Relaxed crystal structures

CuTcO4 (R3), relaxed in r2SCAN:
{"group": "R3", "cell": {"a": 16.462, "c": 4.762}, "sites": [["Tc", "9b", 0.2509, 0.129, 0.075], ["Cu", "9b", 0.7867, 0.8969, 0.1403], ["O", "9b", 0.3641, 0.162, 0.1793], ["O", "9b", 0.25, 0.129, 0.719], ["O", "9b", 0.2189, 0.2096, 0.1949], ["O", "9b", 0.1706, 0.0172, 0.1977]]}

CuReO4 (R3), relaxed in r2SCAN:
{"group": "R3", "cell": {"a": 16.876, "c": 4.628}, "sites": [["Re", "9b", 0.2505, 0.1288, 0.075], ["Cu", "9b", 0.792, 0.8991, 0.1454], ["O", "9b", 0.3628, 0.1667, 0.1786], ["O", "9b", 0.2498, 0.1287, 0.7052], ["O", "9b", 0.2139, 0.2043, 0.1924], ["O", "9b", 0.1762, 0.0171, 0.1932]]}

CuReO4 (C2), relaxed in r2SCAN:
{"group": "C2", "cell": {"a": 16.28, "b": 9.514, "c": 5.543, "beta": 88.99}, "sites": [["Re", "2a", 0, 0.1073, 0], ["Re", "4c", 0.2085, 0.8531, 0.3947], ["Cu", "2b", 0, 0.8767, 0.5], ["Cu", "4c", 0.1992, 0.1972, 0.1158], ["O", "4c", 0.0784, 0.2119, 0.1123], ["O", "4c", 0.9607, 0.0018, 0.2318], ["O", "4c", 0.1046, 0.808, 0.3895], ["O", "4c", 0.2211, 1.024, 0.2865], ["O", "4c", 0.255, 0.3416, 0.3126], ["O", "4c", 0.236, 0.2378, 0.7902]]}

CuReO4 (P63), relaxed in r2SCAN:
{"group": "P6_3", "cell": {"a": 5.807, "c": 9.926}, "sites": [["Re", "2b", "1/3", "2/3", 0], ["Cu", "2b", "1/3", "2/3", 0.3698], ["O", "2b", "1/3", "2/3", 0.1754], ["O", "6c", 0.5653, 0.5842, 0.9411]]}

CuV2O6 (P4/mmm), relaxed in r2SCAN:
{"group": "P4/mmm", "cell": {"a": 9.504, "c": 5.346}, "sites": [["Cu", "2e", 0, 0.5, 0.5], ["V", "4l", 0.2598, 0, 0], ["O", "4j", 0.1506, 0.1506, 0], ["O", "8s", 0.3583, 0, 0.254]]}

CuV2O6 (I4122), relaxed in r2SCAN:
{"group": "I4_122", "cell": {"a": 10.066, "c": 11.834}, "sites": [["Cu", "4a", 0, 0, 0], ["V", "8f", 0.8367, 0.25, 0.125], ["O", "8e", 0.7395, 0.2605, 0], ["O", "16g", 0.9301, 0.1154, 0.1111]]}

CuReO4 (I-4), relaxed in PBEsol:
{"group": "I-4", "cell": {"a": 5.993, "c": 8.481}, "sites": [["Re", "2a", 0, 0, 0], ["Cu", "2c", 0, 0.5, 0.25], ["O", "8g", 0.0091, 0.2375, 0.1187]]}
